Relaxed structures: In0.3125Ga0.6875Sb/In0.25Al0.375Ga0.375Sb on In0.125Al0.875Sb(001)

Each layer is strained to the substrate's lattice, and an alloy is one quasirandom cell.

Bulk In0.25Al0.375Ga0.375Sb, strained in its (001) plane (6 Al, 6 Ga, 4 In and 16 Sb atoms), relaxed in r2SCAN+rVV10:
32
Lattice="8.7823 0 0 0 8.7823 0 0 0 12.5134" pbc="T T T"
Al 4.402 4.404 0.752
Al 8.77 4.408 0.752
Al 4.404 8.764 0.761
In 8.767 8.768 0.76
Sb 2.195 4.477 2.232
Sb 6.586 4.392 2.297
Sb 6.502 0.004 2.425
Sb 2.276 8.686 2.358
In 2.206 2.237 3.897
Al 6.574 2.246 3.897
Ga 2.209 6.531 3.893
Al 6.577 6.541 3.891
Sb 0.013 6.497 5.404
Sb 4.382 6.485 5.422
Sb 4.473 2.296 5.511
Sb 8.7 2.287 5.492
Ga 4.398 4.416 7.066
Ga 8.776 4.416 7.063
In 4.398 8.758 7.061
In 8.776 8.759 7.06
Sb 2.208 4.395 8.585
Sb 6.576 4.416 8.592
Sb 2.196 0 8.762
Sb 6.587 8.766 8.772
Ga 2.211 2.242 10.184
Al 6.57 2.242 10.183
Ga 2.212 6.543 10.182
Ga 6.571 6.542 10.179
Sb 8.772 6.496 11.644
Sb 4.381 2.206 11.747
Sb 0.008 2.29 11.672
Sb 4.404 6.572 11.717

A superlattice of the two layers (11 Al, 22 Ga, 15 In and 48 Sb atoms), relaxed in r2SCAN:
96
Lattice="8.7823 0 0 0 8.7823 0 0 0 37.5883" pbc="T T T"
In 0.021 4.436 0.799
In 0.025 8.736 0.796
In 4.37 8.747 0.807
Ga 4.373 4.442 0.852
Sb 6.512 4.504 2.389
Sb 2.27 4.396 2.477
Sb 6.592 8.673 2.46
Sb 2.195 0.005 2.551
Ga 2.21 2.215 4.03
In 6.58 2.215 3.988
Ga 2.207 6.575 4.021
Ga 6.575 6.571 4.01
Sb 4.406 6.586 5.526
Sb 8.766 6.573 5.509
Sb 0.079 2.206 5.603
Sb 4.318 2.196 5.62
Ga 4.395 4.42 7.062
Ga 8.778 4.42 7.061
Ga 4.394 8.752 7.064
Ga 8.778 8.751 7.063
Sb 2.196 4.481 8.523
Sb 2.206 8.686 8.543
Sb 6.573 0.001 8.598
Sb 6.586 4.391 8.577
In 2.211 2.204 10.128
Ga 6.568 2.21 10.112
Ga 2.212 6.57 10.101
Ga 6.573 6.573 10.104
Sb 4.379 6.514 11.631
Sb 0.015 6.582 11.564
Sb 8.685 2.193 11.678
Sb 4.484 2.28 11.745
In 0.01 4.426 13.329
Ga 4.392 4.434 13.277
In 0.011 8.739 13.325
In 4.389 8.752 13.312
Sb 2.314 4.392 14.936
Sb 6.476 4.493 14.882
Sb 2.207 0.006 15.049
Sb 6.585 8.678 14.997
Ga 2.247 2.228 16.513
In 6.55 2.226 16.514
Ga 2.239 6.56 16.497
Ga 6.546 6.551 16.512
Sb 8.777 6.49 17.938
Sb 0.1 2.287 18.05
Sb 4.4 6.591 18.069
Sb 4.302 2.181 18.181
Al 0.006 4.427 19.597
Al 4.388 4.421 19.615
In 0.001 8.742 19.604
Al 4.387 8.741 19.666
Sb 6.592 4.393 21.127
Sb 2.192 4.501 21.1
Sb 2.262 8.665 21.242
Sb 6.518 -0.001 21.271
In 2.201 2.242 22.736
Al 6.578 2.248 22.731
Al 6.58 6.535 22.73
Ga 2.203 6.526 22.778
Sb 4.475 2.296 24.34
Sb 8.697 2.288 24.327
Sb -0.001 6.491 24.257
Sb 4.393 6.481 24.27
Ga 4.401 4.408 25.903
Ga 8.771 4.409 25.899
In 4.401 8.76 25.893
In 8.771 8.761 25.893
Sb 2.203 4.393 27.409
Sb 6.578 4.411 27.421
Sb 2.194 0.001 27.587
Sb 6.587 8.767 27.604
Ga 2.206 2.245 29.002
Al 6.575 2.243 29.003
Ga 2.206 6.541 29.002
Ga 6.575 6.538 29
Sb 4.384 2.218 30.543
Sb 0.005 2.291 30.493
Sb 8.77 6.496 30.473
Sb 4.403 6.563 30.522
Al 4.406 8.77 32.038
Al 4.406 4.402 32.073
Al 8.763 4.405 32.088
In 8.758 8.774 32.097
Sb 2.2 4.465 33.547
Sb 6.577 4.39 33.634
Sb 2.304 8.703 33.639
Sb 6.465 0.008 33.726
In 2.234 2.226 35.214
Al 6.54 2.231 35.218
Ga 2.237 6.55 35.154
Al 6.549 6.559 35.201
Sb 0.034 6.584 36.611
Sb 8.696 2.196 36.746
Sb 4.358 6.483 36.748
Sb 4.469 2.312 36.883
